Relaxed structures from a DFT study of CHC(C)C adsorbed on Ru(10-15)

They can include metastable forms and reference structures, such as a clean host or a free molecule. Learned potentials proposed many of the starting structures, and made any amorphous part.

A slab (C4HRu80), relaxed in rev-vdW-DF2 with the first 40 atoms held:
85
Lattice="12.5651 0 0 -1.1695 10.7792 0 0 0 22.5" pbc="T T F"
Ru 6.883 0.747 6
Ru 6.591 3.442 6
Ru 6.299 6.136 6
Ru 6.006 8.831 6
Ru 0.308 0.034 6.134
Ru 0.016 2.728 6.134
Ru -0.276 5.423 6.134
Ru -0.569 8.118 6.134
Ru 4.544 1.856 6.804
Ru 4.252 4.551 6.804
Ru 3.96 7.246 6.804
Ru 3.667 9.941 6.804
Ru 10.535 1.143 6.937
Ru 10.242 3.838 6.937
Ru 9.95 6.533 6.937
Ru 9.657 9.227 6.937
Ru 2.498 0.271 7.607
Ru 2.205 2.966 7.607
Ru 1.913 5.661 7.607
Ru 1.621 8.355 7.607
Ru 8.196 2.252 7.741
Ru 7.903 4.947 7.741
Ru 7.611 7.642 7.741
Ru 7.318 10.337 7.741
Ru 0.159 1.381 8.411
Ru -0.134 4.075 8.411
Ru -0.426 6.77 8.411
Ru -0.718 9.465 8.411
Ru 6.149 0.667 8.544
Ru 5.857 3.362 8.544
Ru 5.564 6.057 8.544
Ru 5.272 8.752 8.544
Ru 10.385 2.49 9.214
Ru 10.092 5.185 9.214
Ru 9.8 7.88 9.214
Ru 9.508 10.574 9.214
Ru 3.81 1.777 9.348
Ru 3.518 4.471 9.348
Ru 3.225 7.166 9.348
Ru 2.933 9.861 9.348
Ru 8.329 0.897 10.012
Ru 8.032 3.61 10.016
Ru 7.768 6.286 10.023
Ru 7.465 8.987 10.016
Ru 1.774 0.18 10.11
Ru 1.476 2.893 10.118
Ru 1.196 5.592 10.112
Ru 0.881 8.287 10.123
Ru 6.009 2.008 10.814
Ru 5.698 4.722 10.764
Ru 5.422 7.4 10.803
Ru 5.107 10.071 10.764
Ru 11.981 1.29 10.935
Ru 11.698 4.002 10.917
Ru 11.392 6.681 10.963
Ru 11.072 9.392 10.973
Ru 3.935 0.407 11.632
Ru 3.631 3.125 11.631
Ru 3.354 5.817 11.647
Ru 3.047 8.52 11.644
Ru 9.652 2.429 11.714
Ru 9.048 7.8 11.733
Ru 8.752 10.485 11.726
Ru 9.344 5.095 11.863
Ru 1.627 1.509 12.306
Ru 1.341 4.282 12.337
Ru 1.045 6.959 12.323
Ru 0.672 9.62 12.345
Ru 6.961 6.184 12.476
Ru 6.674 8.908 12.465
Ru 7.521 0.784 12.583
Ru 7.214 3.476 12.582
Ru 12.102 2.656 13.08
Ru 11.611 5.345 13.137
Ru 11.354 8.028 13.103
Ru 12.008 0.086 13.189
Ru 5.225 1.926 13.242
Ru 5.017 4.623 13.225
Ru 4.738 7.325 13.231
Ru 4.44 10.019 13.232
C 10.205 3.926 13.438
C 8.488 2.222 13.541
C 9.82 2.595 13.94
C 10.938 1.69 14.393
H 11.075 1.531 15.473

A slab (C4HRu80), relaxed in rev-vdW-DF2 with the first 40 atoms held:
85
Lattice="12.5651 0 0 -1.1695 10.7792 0 0 0 22.5" pbc="T T F"
Ru 6.883 0.747 6
Ru 6.591 3.442 6
Ru 6.299 6.136 6
Ru 6.006 8.831 6
Ru 0.308 0.034 6.134
Ru 0.016 2.728 6.134
Ru -0.276 5.423 6.134
Ru -0.569 8.118 6.134
Ru 4.544 1.856 6.804
Ru 4.252 4.551 6.804
Ru 3.96 7.246 6.804
Ru 3.667 9.941 6.804
Ru 10.535 1.143 6.937
Ru 10.242 3.838 6.937
Ru 9.95 6.533 6.937
Ru 9.657 9.227 6.937
Ru 2.498 0.271 7.607
Ru 2.205 2.966 7.607
Ru 1.913 5.661 7.607
Ru 1.621 8.355 7.607
Ru 8.196 2.252 7.741
Ru 7.903 4.947 7.741
Ru 7.611 7.642 7.741
Ru 7.318 10.337 7.741
Ru 0.159 1.381 8.411
Ru -0.134 4.075 8.411
Ru -0.426 6.77 8.411
Ru -0.718 9.465 8.411
Ru 6.149 0.667 8.544
Ru 5.857 3.362 8.544
Ru 5.564 6.057 8.544
Ru 5.272 8.752 8.544
Ru 10.385 2.49 9.214
Ru 10.092 5.185 9.214
Ru 9.8 7.88 9.214
Ru 9.508 10.574 9.214
Ru 3.81 1.777 9.348
Ru 3.518 4.471 9.348
Ru 3.225 7.166 9.348
Ru 2.933 9.861 9.348
Ru 8.328 0.888 10
Ru 8.032 3.613 10
Ru 7.776 6.289 10.032
Ru 7.483 9 10.031
Ru 1.772 0.187 10.105
Ru 1.472 2.886 10.114
Ru 1.186 5.584 10.104
Ru 0.883 8.276 10.114
Ru 6.003 2.016 10.809
Ru 5.701 4.722 10.788
Ru 5.406 7.405 10.8
Ru 5.118 10.083 10.79
Ru 12.005 1.29 10.943
Ru 11.709 4.01 10.943
Ru 11.368 6.679 10.962
Ru 11.076 9.388 10.962
Ru 3.936 0.409 11.62
Ru 3.634 3.128 11.629
Ru 3.347 5.831 11.623
Ru 3.043 8.505 11.635
Ru 9.658 2.411 11.672
Ru 9.035 7.798 11.752
Ru 9.347 5.099 11.853
Ru 8.762 10.499 11.855
Ru 1.651 1.509 12.332
Ru 1.348 4.268 12.335
Ru 0.991 6.917 12.324
Ru 0.696 9.623 12.328
Ru 6.93 6.245 12.487
Ru 6.649 8.861 12.487
Ru 7.451 0.806 12.578
Ru 7.156 3.508 12.579
Ru 12.103 2.675 13.102
Ru 11.66 5.371 13.128
Ru 11.332 8.046 13.091
Ru 11.083 10.729 13.127
Ru 5.24 1.932 13.238
Ru 4.99 4.645 13.235
Ru 4.706 7.33 13.238
Ru 4.415 10.007 13.239
C 9.274 1.129 13.266
C 9.007 3.584 13.264
C 9.723 2.42 13.857
C 10.961 2.559 14.598
H 11.054 2.572 15.688

A slab (C4HRu80), relaxed in rev-vdW-DF2 with the first 40 atoms held:
85
Lattice="12.5651 0 0 -1.1695 10.7792 0 0 0 22.5" pbc="T T F"
Ru 6.883 0.747 6
Ru 6.591 3.442 6
Ru 6.299 6.136 6
Ru 6.006 8.831 6
Ru 0.308 0.034 6.134
Ru 0.016 2.728 6.134
Ru -0.276 5.423 6.134
Ru -0.569 8.118 6.134
Ru 4.544 1.856 6.804
Ru 4.252 4.551 6.804
Ru 3.96 7.246 6.804
Ru 3.667 9.941 6.804
Ru 10.535 1.143 6.937
Ru 10.242 3.838 6.937
Ru 9.95 6.533 6.937
Ru 9.657 9.227 6.937
Ru 2.498 0.271 7.607
Ru 2.205 2.966 7.607
Ru 1.913 5.661 7.607
Ru 1.621 8.355 7.607
Ru 8.196 2.252 7.741
Ru 7.903 4.947 7.741
Ru 7.611 7.642 7.741
Ru 7.318 10.337 7.741
Ru 0.159 1.381 8.411
Ru -0.134 4.075 8.411
Ru -0.426 6.77 8.411
Ru -0.718 9.465 8.411
Ru 6.149 0.667 8.544
Ru 5.857 3.362 8.544
Ru 5.564 6.057 8.544
Ru 5.272 8.752 8.544
Ru 10.385 2.49 9.214
Ru 10.092 5.185 9.214
Ru 9.8 7.88 9.214
Ru 9.508 10.574 9.214
Ru 3.81 1.777 9.348
Ru 3.518 4.471 9.348
Ru 3.225 7.166 9.348
Ru 2.933 9.861 9.348
Ru 8.336 0.901 10.021
Ru 8.033 3.608 10.015
Ru 7.756 6.292 10.014
Ru 7.469 8.992 10.018
Ru 1.771 0.19 10.111
Ru 1.476 2.897 10.12
Ru 1.19 5.591 10.117
Ru 0.893 8.285 10.113
Ru 6.01 2.008 10.814
Ru 5.693 4.727 10.758
Ru 5.421 7.405 10.801
Ru 5.11 10.082 10.77
Ru 11.976 1.286 10.931
Ru 11.706 3.97 10.932
Ru 11.397 6.678 10.955
Ru 11.08 9.371 10.955
Ru 3.934 0.409 11.629
Ru 3.631 3.121 11.636
Ru 3.349 5.814 11.646
Ru 3.059 8.521 11.643
Ru 9.652 2.423 11.745
Ru 9.041 7.8 11.732
Ru 8.77 10.471 11.723
Ru 9.34 5.125 11.826
Ru 1.599 1.53 12.321
Ru 1.333 4.272 12.339
Ru 1.057 6.973 12.317
Ru 0.674 9.618 12.331
Ru 6.954 6.194 12.472
Ru 6.673 8.916 12.467
Ru 7.548 0.803 12.6
Ru 7.194 3.49 12.571
Ru 12.041 2.625 13.141
Ru 11.613 5.344 13.128
Ru 11.344 8.024 13.096
Ru 11.015 10.726 13.118
Ru 5.229 1.927 13.243
Ru 5.01 4.628 13.225
Ru 4.736 7.33 13.23
Ru 4.447 10.026 13.234
C 10.092 4.083 13.41
C 8.464 2.289 13.57
C 9.742 2.799 14.014
C 10.88 2.076 14.578
H 10.85 1.451 15.475

A slab (C4HRu80), relaxed in rev-vdW-DF2 with the first 40 atoms held:
85
Lattice="12.5651 0 0 -1.1695 10.7792 0 0 0 22.5" pbc="T T F"
Ru 6.883 0.747 6
Ru 6.591 3.442 6
Ru 6.299 6.136 6
Ru 6.006 8.831 6
Ru 0.308 0.034 6.134
Ru 0.016 2.728 6.134
Ru -0.276 5.423 6.134
Ru -0.569 8.118 6.134
Ru 4.544 1.856 6.804
Ru 4.252 4.551 6.804
Ru 3.96 7.246 6.804
Ru 3.667 9.941 6.804
Ru 10.535 1.143 6.937
Ru 10.242 3.838 6.937
Ru 9.95 6.533 6.937
Ru 9.657 9.227 6.937
Ru 2.498 0.271 7.607
Ru 2.205 2.966 7.607
Ru 1.913 5.661 7.607
Ru 1.621 8.355 7.607
Ru 8.196 2.252 7.741
Ru 7.903 4.947 7.741
Ru 7.611 7.642 7.741
Ru 7.318 10.337 7.741
Ru 0.159 1.381 8.411
Ru -0.134 4.075 8.411
Ru -0.426 6.77 8.411
Ru -0.718 9.465 8.411
Ru 6.149 0.667 8.544
Ru 5.857 3.362 8.544
Ru 5.564 6.057 8.544
Ru 5.272 8.752 8.544
Ru 10.385 2.49 9.214
Ru 10.092 5.185 9.214
Ru 9.8 7.88 9.214
Ru 9.508 10.574 9.214
Ru 3.81 1.777 9.348
Ru 3.518 4.471 9.348
Ru 3.225 7.166 9.348
Ru 2.933 9.861 9.348
Ru 8.347 0.912 10.022
Ru 8.03 3.584 10.001
Ru 7.734 6.308 10.002
Ru 7.472 8.985 10.021
Ru 1.752 0.19 10.118
Ru 1.481 2.875 10.115
Ru 1.191 5.582 10.122
Ru 0.895 8.288 10.113
Ru 5.989 1.998 10.776
Ru 5.726 4.71 10.801
Ru 5.401 7.418 10.776
Ru 5.129 10.101 10.802
Ru 11.716 3.992 10.909
Ru 11.423 6.696 10.909
Ru 11.958 1.309 10.965
Ru 11.086 9.37 10.966
Ru 3.92 0.429 11.65
Ru 3.628 3.11 11.643
Ru 3.343 5.827 11.638
Ru 9.395 5.109 11.709
Ru 3.047 8.505 11.652
Ru 8.748 10.492 11.738
Ru 9.605 2.429 11.836
Ru 9.028 7.773 11.835
Ru 1.579 1.515 12.339
Ru 1.339 4.202 12.319
Ru 1.04 6.96 12.319
Ru 0.707 9.639 12.336
Ru 7.535 0.822 12.481
Ru 6.661 8.899 12.478
Ru 7.222 3.545 12.56
Ru 6.939 6.171 12.559
Ru 11.836 2.722 13.12
Ru 11.668 5.355 13.08
Ru 11.269 7.963 13.119
Ru 11.038 10.74 13.094
Ru 5.29 1.929 13.228
Ru 4.938 4.628 13.235
Ru 4.706 7.335 13.233
Ru 4.428 10.024 13.228
C 10.08 3.953 13.4
C 9.815 6.388 13.397
C 9.198 5.089 13.836
C 7.741 4.934 14.068
H 7.356 4.893 15.095

A slab (C4HRu80), relaxed in rev-vdW-DF2 with the first 40 atoms held:
85
Lattice="12.5651 0 0 -1.1695 10.7792 0 0 0 22.5" pbc="T T F"
Ru 6.883 0.747 6
Ru 6.591 3.442 6
Ru 6.299 6.136 6
Ru 6.006 8.831 6
Ru 0.308 0.034 6.134
Ru 0.016 2.728 6.134
Ru -0.276 5.423 6.134
Ru -0.569 8.118 6.134
Ru 4.544 1.856 6.804
Ru 4.252 4.551 6.804
Ru 3.96 7.246 6.804
Ru 3.667 9.941 6.804
Ru 10.535 1.143 6.937
Ru 10.242 3.838 6.937
Ru 9.95 6.533 6.937
Ru 9.657 9.227 6.937
Ru 2.498 0.271 7.607
Ru 2.205 2.966 7.607
Ru 1.913 5.661 7.607
Ru 1.621 8.355 7.607
Ru 8.196 2.252 7.741
Ru 7.903 4.947 7.741
Ru 7.611 7.642 7.741
Ru 7.318 10.337 7.741
Ru 0.159 1.381 8.411
Ru -0.134 4.075 8.411
Ru -0.426 6.77 8.411
Ru -0.718 9.465 8.411
Ru 6.149 0.667 8.544
Ru 5.857 3.362 8.544
Ru 5.564 6.057 8.544
Ru 5.272 8.752 8.544
Ru 10.385 2.49 9.214
Ru 10.092 5.185 9.214
Ru 9.8 7.88 9.214
Ru 9.508 10.574 9.214
Ru 3.81 1.777 9.348
Ru 3.518 4.471 9.348
Ru 3.225 7.166 9.348
Ru 2.933 9.861 9.348
Ru 8.328 0.888 10
Ru 8.033 3.613 10.001
Ru 7.776 6.288 10.032
Ru 7.483 9 10.031
Ru 1.773 0.188 10.105
Ru 1.472 2.887 10.114
Ru 1.186 5.584 10.104
Ru 0.883 8.277 10.114
Ru 6.003 2.016 10.809
Ru 5.701 4.722 10.788
Ru 5.406 7.405 10.8
Ru 5.118 10.083 10.79
Ru 12.005 1.29 10.943
Ru 11.709 4.01 10.943
Ru 11.368 6.68 10.962
Ru 11.076 9.388 10.962
Ru 3.936 0.409 11.62
Ru 3.634 3.128 11.629
Ru 3.348 5.831 11.623
Ru 3.043 8.505 11.635
Ru 9.658 2.411 11.673
Ru 9.035 7.797 11.751
Ru 9.348 5.098 11.854
Ru 8.762 10.498 11.854
Ru 1.651 1.509 12.332
Ru 1.349 4.269 12.334
Ru 0.991 6.917 12.324
Ru 0.696 9.624 12.328
Ru 6.93 6.245 12.487
Ru 6.649 8.861 12.487
Ru 7.45 0.805 12.578
Ru 7.158 3.508 12.58
Ru 12.103 2.677 13.101
Ru 11.661 5.372 13.127
Ru 11.334 8.046 13.092
Ru 11.083 10.73 13.127
Ru 5.24 1.932 13.238
Ru 4.991 4.644 13.235
Ru 4.706 7.33 13.238
Ru 4.415 10.007 13.239
C 9.275 1.126 13.264
C 9.009 3.582 13.266
C 9.724 2.415 13.857
C 10.964 2.547 14.598
H 11.06 2.555 15.688
